Relaxed structures: Au7Ga2 with Cu on 2 of 21 Au sites and In on 2 of 6 Ga sites

The cell and atoms relaxed within their starting symmetry. The learned potential PET-MAD chose the sites of any additives.

The crystal (Au19Cu2Ga4In2), relaxed in r2SCAN:
{"group": "P-6", "cell": {"a": 7.744, "c": 8.889}, "sites": [["Au", "1d", "1/3", "2/3", 0.5], ["Au", "3j", 0.3649, 0.0003, 0], ["Au", "3k", 0.2848, 0.2819, 0.5], ["Au", "6l", 0.2994, 0.29, 0.1634], ["Au", "6l", 0.382, 0.0179, 0.3369], ["Cu", "1a", 0, 0, 0], ["Cu", "1f", "2/3", "1/3", 0.5], ["Ga", "2g", 0, 0, 0.3177], ["Ga", "2i", "2/3", "1/3", 0.1809], ["In", "2h", "1/3", "2/3", 0.1813]]}
